Relaxed structures from a DFT study of SiH2Cl2 adsorbed on bare rutile SnO2(110)

They can include metastable forms and reference structures, such as a clean host or a free molecule. Learned potentials proposed many of the starting structures, and made any amorphous part.

A slab (Cl2H2O96SiSn48), relaxed in r2SCAN+rVV10 with the first 72 atoms held:
149
Lattice="11.7086 0 0 4.0184 10.9974 0 0 0 34" pbc="T T F"
O 7.163 0.916 5
O 9.784 2.749 5
O 12.405 4.582 5
O 3.318 6.415 5
O 5.939 8.248 5
O 8.56 10.081 5
Sn 5.852 0 6.164
Sn 8.473 1.833 6.164
Sn 11.095 3.666 6.164
Sn 13.716 5.498 6.164
Sn 4.628 7.331 6.164
Sn 7.25 9.164 6.164
O 9.682 0.104 6.285
O 4.644 1.728 6.286
O 12.303 1.937 6.285
O 7.265 3.561 6.286
O 3.216 3.77 6.285
O 9.886 5.394 6.286
O 5.837 5.603 6.285
O 12.507 7.226 6.286
O 8.458 7.436 6.285
O 3.42 9.059 6.286
O 11.079 9.269 6.285
O 6.041 10.892 6.286
Sn 11.706 0 6.57
Sn 2.619 1.833 6.57
Sn 5.24 3.666 6.57
Sn 7.861 5.498 6.57
Sn 10.482 7.331 6.57
Sn 13.104 9.164 6.57
O 7.163 0.916 7.616
O 9.784 2.749 7.616
O 12.405 4.582 7.616
O 3.318 6.415 7.616
O 5.939 8.248 7.616
O 8.56 10.08 7.616
O 11.706 0 8.556
O 2.619 1.833 8.556
O 5.24 3.666 8.556
O 7.861 5.499 8.556
O 10.482 7.332 8.556
O 13.103 9.165 8.556
Sn 7.163 0.916 9.634
Sn 9.784 2.749 9.634
Sn 12.405 4.582 9.634
Sn 3.317 6.415 9.634
Sn 5.939 8.248 9.634
Sn 8.56 10.081 9.634
O 9.226 0.756 9.745
O 5.099 1.077 9.744
O 11.848 2.589 9.745
O 7.72 2.91 9.744
O 2.76 4.421 9.745
O 10.341 4.743 9.744
O 5.381 6.254 9.745
O 12.962 6.576 9.744
O 8.002 8.087 9.745
O 3.875 8.409 9.744
O 10.623 9.92 9.745
O 6.496 10.242 9.744
Sn 1.308 0.916 9.898
Sn 3.929 2.749 9.898
Sn 6.551 4.582 9.898
Sn 9.172 6.415 9.898
Sn 11.793 8.248 9.898
Sn 14.414 10.081 9.898
O 11.706 0 11.166
O 2.619 1.833 11.166
O 5.24 3.666 11.166
O 7.861 5.498 11.166
O 10.482 7.331 11.166
O 13.104 9.164 11.166
O 7.165 0.918 11.728
O 9.775 2.744 11.722
O 12.402 4.582 11.716
O 3.316 6.417 11.717
O 5.937 8.25 11.716
O 8.566 10.088 11.719
Sn 5.858 0.004 13.003
Sn 8.467 1.831 13.012
Sn 11.091 3.664 12.982
Sn 13.714 5.499 12.982
Sn 4.628 7.333 12.984
Sn 7.251 9.167 12.976
O 9.643 0.159 13.149
O 4.681 1.675 13.146
O 12.265 1.994 13.137
O 3.173 3.828 13.136
O 9.923 5.338 13.142
O 5.796 5.662 13.136
O 12.546 7.17 13.138
O 8.419 7.495 13.134
O 3.459 9.004 13.14
O 11.04 9.323 13.144
O 6.079 10.837 13.137
Sn 11.707 0.001 13.244
Sn 2.619 1.834 13.248
O 7.302 3.509 13.151
Sn 5.238 3.668 13.248
Sn 7.86 5.502 13.249
Sn 13.102 9.164 13.245
Sn 10.481 7.331 13.25
O 9.798 2.75 14.33
O 12.405 4.585 14.324
O 3.317 6.416 14.328
O 5.939 8.249 14.325
O 8.55 10.076 14.323
O 7.16 0.911 14.36
O 2.611 1.837 15.266
O 5.22 3.686 15.264
O 7.852 5.528 15.266
O 10.484 7.326 15.269
O 13.111 9.147 15.263
O 4.027 10.991 15.262
Sn 9.787 2.756 16.318
Sn 12.405 4.591 16.305
Sn 3.318 6.416 16.309
Sn 5.94 8.245 16.306
Sn 8.552 10.08 16.302
Sn 7.153 0.923 16.373
O 7.763 2.877 16.509
O 9.195 0.812 16.58
O 5.112 1.017 16.577
O 11.816 2.652 16.591
O 2.719 4.482 16.606
O 10.386 4.695 16.599
O 5.341 6.312 16.609
O 13.004 6.529 16.607
O 7.959 8.144 16.61
O 3.915 8.355 16.604
O 10.57 9.966 16.571
O 6.525 10.185 16.604
Sn 1.308 0.923 16.712
Sn 3.925 2.75 16.712
Sn 6.553 4.581 16.702
Sn 9.172 6.417 16.72
Sn 11.786 8.256 16.716
Sn 14.415 10.08 16.679
O 11.679 0.026 17.876
O 2.613 1.837 17.886
O 5.252 3.653 17.875
O 7.87 5.479 17.883
O 10.483 7.335 17.889
O 13.095 9.199 17.876
H 9.672 2.429 18.734
Cl 7.142 1.099 19.14
H 9.832 0.089 19.61
Si 9.153 1.381 19.662
Cl 9.161 2.191 21.512

A slab (Cl2H2O96SiSn48), relaxed in r2SCAN+rVV10 with the first 72 atoms held:
149
Lattice="11.7086 0 0 4.0184 10.9974 0 0 0 34" pbc="T T F"
O 7.163 0.916 5
O 9.784 2.749 5
O 12.405 4.582 5
O 3.318 6.415 5
O 5.939 8.248 5
O 8.56 10.081 5
Sn 5.852 0 6.164
Sn 8.473 1.833 6.164
Sn 11.095 3.666 6.164
Sn 13.716 5.498 6.164
Sn 4.628 7.331 6.164
Sn 7.25 9.164 6.164
O 9.682 0.104 6.285
O 4.644 1.728 6.286
O 12.303 1.937 6.285
O 7.265 3.561 6.286
O 3.216 3.77 6.285
O 9.886 5.394 6.286
O 5.837 5.603 6.285
O 12.507 7.226 6.286
O 8.458 7.436 6.285
O 3.42 9.059 6.286
O 11.079 9.269 6.285
O 6.041 10.892 6.286
Sn 11.706 0 6.57
Sn 2.619 1.833 6.57
Sn 5.24 3.666 6.57
Sn 7.861 5.498 6.57
Sn 10.482 7.331 6.57
Sn 13.104 9.164 6.57
O 7.163 0.916 7.616
O 9.784 2.749 7.616
O 12.405 4.582 7.616
O 3.318 6.415 7.616
O 5.939 8.248 7.616
O 8.56 10.08 7.616
O 11.706 0 8.556
O 2.619 1.833 8.556
O 5.24 3.666 8.556
O 7.861 5.499 8.556
O 10.482 7.332 8.556
O 13.103 9.165 8.556
Sn 7.163 0.916 9.634
Sn 9.784 2.749 9.634
Sn 12.405 4.582 9.634
Sn 3.317 6.415 9.634
Sn 5.939 8.248 9.634
Sn 8.56 10.081 9.634
O 9.226 0.756 9.745
O 5.099 1.077 9.744
O 11.848 2.589 9.745
O 7.72 2.91 9.744
O 2.76 4.421 9.745
O 10.341 4.743 9.744
O 5.381 6.254 9.745
O 12.962 6.576 9.744
O 8.002 8.087 9.745
O 3.875 8.409 9.744
O 10.623 9.92 9.745
O 6.496 10.242 9.744
Sn 1.308 0.916 9.898
Sn 3.929 2.749 9.898
Sn 6.551 4.582 9.898
Sn 9.172 6.415 9.898
Sn 11.793 8.248 9.898
Sn 14.414 10.081 9.898
O 11.706 0 11.166
O 2.619 1.833 11.166
O 5.24 3.666 11.166
O 7.861 5.498 11.166
O 10.482 7.331 11.166
O 13.104 9.164 11.166
O 7.161 0.926 11.734
O 9.766 2.776 11.736
O 12.382 4.605 11.732
O 3.317 6.419 11.731
O 5.951 8.232 11.733
O 8.569 10.064 11.732
Sn 5.851 0.002 12.996
Sn 8.474 1.837 13.009
Sn 11.09 3.666 13.005
Sn 13.714 5.501 12.995
Sn 4.626 7.334 13.001
Sn 7.247 9.168 12.999
O 9.648 0.169 13.15
O 3.164 3.824 13.14
O 4.673 1.666 13.161
O 12.261 1.996 13.159
O 7.294 3.513 13.206
Sn 5.22 3.658 13.22
O 9.913 5.352 13.238
Sn 7.849 5.498 13.225
O 5.796 5.654 13.185
O 12.546 7.181 13.192
Sn 10.492 7.343 13.228
O 8.425 7.484 13.222
O 3.466 9.01 13.164
Sn 13.115 9.179 13.231
O 11.046 9.325 13.176
O 6.079 10.838 13.172
Sn 11.707 0.007 13.26
Sn 2.611 1.834 13.259
O 12.406 4.586 14.347
O 7.163 0.907 14.356
O 9.784 2.752 14.366
O 3.322 6.41 14.359
O 5.951 8.236 14.356
O 8.569 10.064 14.355
O 5.152 3.648 15.245
O 11.706 0.017 15.3
O 2.599 1.844 15.299
O 7.797 5.51 15.324
O 10.514 7.389 15.313
O 13.143 9.222 15.262
Sn 7.16 0.92 16.344
Sn 12.408 4.585 16.329
Sn 3.313 6.42 16.35
Sn 5.924 8.264 16.341
Sn 8.553 10.096 16.339
Sn 9.78 2.754 16.363
Sn 9.173 6.432 16.526
O 5.14 1.033 16.634
O 7.736 2.903 16.581
Sn 6.439 4.524 16.572
O 10.341 4.752 16.578
O 12.966 6.543 16.62
Sn 11.885 8.321 16.632
O 3.905 8.355 16.644
O 6.542 10.181 16.642
O 9.174 0.827 16.671
O 11.792 2.675 16.669
O 2.717 4.489 16.673
O 5.376 6.303 16.674
O 7.985 8.096 16.714
O 10.581 9.949 16.68
Sn 1.302 0.928 16.75
Sn 3.891 2.732 16.764
Sn 14.44 10.115 16.762
O 0.007 0.021 17.942
O 2.608 1.82 17.944
O 5.265 3.661 17.893
O 10.519 7.26 17.898
O 13.107 9.17 17.913
O 7.916 5.42 17.981
H 10.285 7.534 18.793
Cl 9.541 3.242 19.372
Si 8.176 4.807 19.461
H 6.952 4.297 20.075
Cl 9 6.245 20.659
